Relaxed surfaces of Pd5InSe2 (I4/mmm)

Miller indices refer to the conventional cell with roughly a = 4.0 Å, c = 19.2 Å. A slab's termination, or an adsorbate's site, needn't be the most stable one. Unless it was free, the lattice is the bulk crystal's, which may come from another functional.

A (001) slab (2 In, 10 Pd and 4 Se atoms), relaxed in r2SCAN+rVV10:
16
Lattice="3.9816 0 0 0 3.9816 0 0 0 30.4286" pbc="T T F"
Se 0 0 7.151
Pd 1.991 0 8.62
Pd 0 1.991 8.62
Pd 0 0 10.623
In 1.991 1.991 10.635
Pd 1.991 0 12.633
Pd 0 1.991 12.633
Se 0 0 14.106
Se 1.991 1.991 16.322
Pd 1.991 0 17.795
Pd 0 1.991 17.795
In 0 0 19.794
Pd 1.991 1.991 19.805
Pd 1.991 0 21.809
Pd 0 1.991 21.809
Se 1.991 1.991 23.277
